Relaxed structures from a DFT study of ZrCl4 adsorbed on amorphous Al2O3 with 7.2 OH per nm²

They can include metastable forms and reference structures, such as a clean host or a free molecule. Learned potentials proposed many of the starting structures, and made any amorphous part.

A slab (Al36Cl4H14O61Zr), relaxed in r2SCAN+rVV10 with the first 52 atoms held:
116
Lattice="10.3634 0 0 -0.0736 10.699 0 0 0 33" pbc="T T F"
H 0.559 4.656 5
H 9.607 0.713 5.199
H 5.632 10.403 5.731
O 0.467 5.129 5.829
O 9.748 10.666 5.761
H 9.216 6.821 6.071
O 5.081 10.394 6.52
H 5.85 3.325 6.611
H 1.074 0.032 6.696
O 8.667 6.339 6.703
O 9.895 2.857 6.856
O 7.309 9.059 6.923
O 7.394 1.112 7.008
O 5.21 2.731 7.013
O 2.407 3.369 7.13
Al 9.449 4.684 7.081
Al 1.776 5.05 7.104
O 2.843 6.349 7.106
Al 8.641 10.293 7.097
O 1.708 0.529 7.281
Al 1.059 2.227 7.485
Al 5.694 1.061 7.626
O 7.882 4.029 7.639
O 9.609 8.793 7.656
Al 5.698 9.097 7.78
Al 8.473 2.212 7.85
Al 8.071 7.673 7.858
O 3.776 9.044 8.201
Al 3.864 3.176 8.336
O 0.419 4.942 8.326
O 9.387 0.712 8.424
Al 3.141 7.388 8.432
O 4.031 1.361 8.509
O 6.329 7.542 8.528
Al 2.936 10.63 8.5
O 5.972 10.427 8.972
Al 6.879 4.149 9.114
O 0.801 2.328 9.245
O 5.134 4.168 9.174
Al 10.305 8.272 9.16
O 1.593 7.613 9.329
O 9.011 7.104 9.36
O 7.605 2.534 9.503
O 2.728 4.054 9.619
Al 0.226 0.58 9.739
O 4.096 6.629 9.674
Al 0.954 4.024 9.782
O 1.936 10.629 9.955
O 7.274 5.504 10.122
Al 5.875 6.843 10.183
O 9.971 9.604 10.252
Al 4.009 4.947 10.604
Al 5.894 10.134 10.645
Al 8.887 5.938 10.713
O 10.029 4.531 10.924
Al 8.044 1.821 11.09
Al 2.01 7.245 11.076
O 9.745 1.292 11.217
O 6.373 8.457 11.2
O 4.392 10.548 11.505
O 6.88 0.594 11.565
O 2.49 5.632 11.607
O 5.238 5.969 11.607
O 0.272 7.405 11.622
O 4.553 3.549 11.74
Al 2.555 10.372 11.68
Al 10.109 9.116 11.893
O 2.75 8.522 12.047
O 2.302 1.419 12.31
O 7.744 3.098 12.288
O 8.586 5.896 12.53
O 0.9 10.209 12.524
Al 0.398 1.191 12.728
Al 3.548 2.52 12.736
Al 6.053 3.318 12.767
Al 9.613 4.314 12.777
Al 7.081 8.482 12.877
O 8.832 8.569 12.941
Al 5.364 0.208 13.058
Al 5.153 6.14 13.309
O 0.113 2.848 13.355
Al 2.243 5.403 13.383
Al 9.958 6.991 13.36
O 5.096 1.901 13.477
O 0.514 5.451 13.458
O 2.629 3.686 13.728
O 6.501 7.142 13.833
O 6.66 9.987 13.766
H 1.72 3.316 13.891
O 6.037 4.688 13.858
O 3.529 6.566 13.857
Al 2.857 8.324 13.93
O 3.92 9.973 13.908
O 9.501 0.754 14.035
O 1.008 7.956 14.119
Al 7.542 5.644 14.327
O 8.736 4.236 14.532
Al 9.216 2.454 14.698
Al 8.063 10.576 14.72
O 8.995 6.734 14.943
H 3.914 10.005 14.886
H 0.881 8.121 15.067
O 7.676 1.558 15.322
H 8.726 7.601 15.365
O 2.993 8.635 15.665
O 8.375 9.256 15.779
H 7.003 1.893 15.918
O 10.067 2.94 16.184
Cl 1.774 5.268 16.205
H 2.878 7.94 16.316
Zr 9.691 5.111 16.528
Cl 7.083 5.428 16.618
H 8.819 9.244 16.631
H 10.276 2.443 16.977
Cl 10.011 7.283 17.652
Cl 9.48 4.202 18.721

A slab (Al36Cl4H14O61Zr), relaxed in r2SCAN+rVV10 with the first 52 atoms held:
116
Lattice="10.3634 0 0 -0.0736 10.699 0 0 0 33" pbc="T T F"
H 0.559 4.656 5
H 9.607 0.713 5.199
H 5.632 10.403 5.731
O 0.467 5.129 5.829
O 9.748 10.666 5.761
H 9.216 6.821 6.071
O 5.081 10.394 6.52
H 5.85 3.325 6.611
H 1.074 0.032 6.696
O 8.667 6.339 6.703
O 9.895 2.857 6.856
O 7.309 9.059 6.923
O 7.394 1.112 7.008
O 5.21 2.731 7.013
O 2.407 3.369 7.13
Al 9.449 4.684 7.081
Al 1.776 5.05 7.104
O 2.843 6.349 7.106
Al 8.641 10.293 7.097
O 1.708 0.529 7.281
Al 1.059 2.227 7.485
Al 5.694 1.061 7.626
O 7.882 4.029 7.639
O 9.609 8.793 7.656
Al 5.698 9.097 7.78
Al 8.473 2.212 7.85
Al 8.071 7.673 7.858
O 3.776 9.044 8.201
Al 3.864 3.176 8.336
O 0.419 4.942 8.326
O 9.387 0.712 8.424
Al 3.141 7.388 8.432
O 4.031 1.361 8.509
O 6.329 7.542 8.528
Al 2.936 10.63 8.5
O 5.972 10.427 8.972
Al 6.879 4.149 9.114
O 0.801 2.328 9.245
O 5.134 4.168 9.174
Al 10.305 8.272 9.16
O 1.593 7.613 9.329
O 9.011 7.104 9.36
O 7.605 2.534 9.503
O 2.728 4.054 9.619
Al 0.226 0.58 9.739
O 4.096 6.629 9.674
Al 0.954 4.024 9.782
O 1.936 10.629 9.955
O 7.274 5.504 10.122
Al 5.875 6.843 10.183
O 9.971 9.604 10.252
Al 4.009 4.947 10.604
Al 5.894 10.134 10.645
Al 8.887 5.938 10.713
O 10.029 4.531 10.923
Al 8.045 1.821 11.09
Al 2.01 7.246 11.075
O 9.745 1.292 11.216
O 6.373 8.457 11.2
O 4.393 10.548 11.506
O 6.881 0.594 11.565
O 2.49 5.632 11.605
O 5.238 5.969 11.607
O 0.272 7.405 11.621
O 4.552 3.549 11.741
Al 2.556 10.373 11.68
Al 10.11 9.116 11.893
O 2.75 8.522 12.046
O 2.303 1.42 12.31
O 7.745 3.099 12.287
O 8.585 5.895 12.53
O 0.901 10.209 12.523
Al 0.399 1.192 12.726
Al 3.548 2.522 12.738
Al 6.054 3.318 12.766
Al 9.612 4.313 12.776
Al 7.081 8.484 12.877
O 8.832 8.569 12.94
Al 5.364 0.208 13.059
Al 5.153 6.141 13.308
O 0.114 2.849 13.353
Al 2.243 5.404 13.38
Al 9.958 6.991 13.36
O 5.097 1.901 13.477
O 0.515 5.452 13.456
O 2.63 3.688 13.731
O 6.501 7.143 13.832
O 6.661 9.989 13.767
H 1.72 3.32 13.897
O 6.038 4.689 13.857
O 3.528 6.567 13.856
Al 2.856 8.325 13.93
O 3.92 9.974 13.908
O 9.503 0.755 14.033
O 1.007 7.958 14.119
Al 7.543 5.643 14.325
O 8.736 4.236 14.533
Al 9.221 2.454 14.699
Al 8.066 10.576 14.72
O 8.996 6.733 14.943
H 3.907 10.008 14.886
H 0.881 8.12 15.067
O 7.684 1.557 15.329
H 8.728 7.601 15.366
O 2.991 8.636 15.665
O 8.385 9.257 15.777
H 7.015 1.889 15.932
O 10.078 2.943 16.18
Cl 1.762 5.286 16.208
H 2.878 7.944 16.318
Zr 9.683 5.111 16.532
Cl 7.076 5.427 16.614
H 8.821 9.242 16.632
H 10.303 2.444 16.967
Cl 9.984 7.279 17.668
Cl 9.468 4.188 18.72

A slab (Al36Cl4H14O61Zr), relaxed in r2SCAN+rVV10 with the first 52 atoms held:
116
Lattice="10.3634 0 0 -0.0736 10.699 0 0 0 33" pbc="T T F"
H 0.559 4.656 5
H 9.607 0.713 5.199
H 5.632 10.403 5.731
O 0.467 5.129 5.829
O 9.748 10.666 5.761
H 9.216 6.821 6.071
O 5.081 10.394 6.52
H 5.85 3.325 6.611
H 1.074 0.032 6.696
O 8.667 6.339 6.703
O 9.895 2.857 6.856
O 7.309 9.059 6.923
O 7.394 1.112 7.008
O 5.21 2.731 7.013
O 2.407 3.369 7.13
Al 9.449 4.684 7.081
Al 1.776 5.05 7.104
O 2.843 6.349 7.106
Al 8.641 10.293 7.097
O 1.708 0.529 7.281
Al 1.059 2.227 7.485
Al 5.694 1.061 7.626
O 7.882 4.029 7.639
O 9.609 8.793 7.656
Al 5.698 9.097 7.78
Al 8.473 2.212 7.85
Al 8.071 7.673 7.858
O 3.776 9.044 8.201
Al 3.864 3.176 8.336
O 0.419 4.942 8.326
O 9.387 0.712 8.424
Al 3.141 7.388 8.432
O 4.031 1.361 8.509
O 6.329 7.542 8.528
Al 2.936 10.63 8.5
O 5.972 10.427 8.972
Al 6.879 4.149 9.114
O 0.801 2.328 9.245
O 5.134 4.168 9.174
Al 10.305 8.272 9.16
O 1.593 7.613 9.329
O 9.011 7.104 9.36
O 7.605 2.534 9.503
O 2.728 4.054 9.619
Al 0.226 0.58 9.739
O 4.096 6.629 9.674
Al 0.954 4.024 9.782
O 1.936 10.629 9.955
O 7.274 5.504 10.122
Al 5.875 6.843 10.183
O 9.971 9.604 10.252
Al 4.009 4.947 10.604
Al 5.891 10.118 10.638
Al 8.887 5.948 10.69
O 10.028 4.549 10.921
Al 8.025 1.81 11.085
Al 2.007 7.243 11.089
O 9.748 1.305 11.23
O 6.387 8.461 11.208
O 4.401 10.555 11.489
O 6.893 0.552 11.575
O 2.479 5.618 11.61
O 5.247 5.968 11.606
O 0.283 7.409 11.654
Al 2.576 10.395 11.673
O 4.465 3.6 11.834
Al 10.124 9.112 11.892
O 2.759 8.527 12.041
O 7.644 3.125 12.175
O 2.313 1.456 12.285
O 8.6 5.943 12.494
O 0.914 10.21 12.523
Al 0.441 1.177 12.724
Al 9.615 4.372 12.748
Al 6.014 3.357 12.779
Al 3.497 2.565 12.898
Al 7.101 8.545 12.891
Al 5.4 0.235 13.03
O 8.852 8.614 12.964
O 0.258 2.923 13.241
Al 5.153 6.165 13.308
Al 2.267 5.361 13.386
O 5.108 1.91 13.482
O 0.529 5.469 13.49
Al 9.985 7.029 13.454
H 1.135 3.258 13.603
O 6.505 7.177 13.801
O 6.705 10.05 13.812
O 6.069 4.743 13.891
O 3.525 6.562 13.851
Al 2.896 8.327 13.92
O 4.009 9.916 13.877
O 9.464 0.941 13.99
O 2.623 3.707 13.976
Al 7.641 5.664 14.091
O 1.029 8.002 14.156
O 8.634 4.152 14.32
Al 8.099 10.682 14.74
Al 9.216 2.559 14.805
O 8.879 6.736 14.936
H 4.002 9.996 14.851
H 0.938 8.233 15.092
Cl 2.007 0.932 15.394
H 8.618 7.583 15.355
O 7.782 1.608 15.528
O 3.062 8.587 15.666
O 8.54 9.399 15.812
H 6.994 1.93 15.982
O 0.078 3.088 16.02
Zr 2.304 3.15 16.319
H 10.165 3.971 16.307
H 3.069 7.833 16.258
Cl 4.712 3.144 16.473
Cl 1.868 5.543 16.46
H 8.98 9.581 16.644
Cl 1.986 2.654 18.591
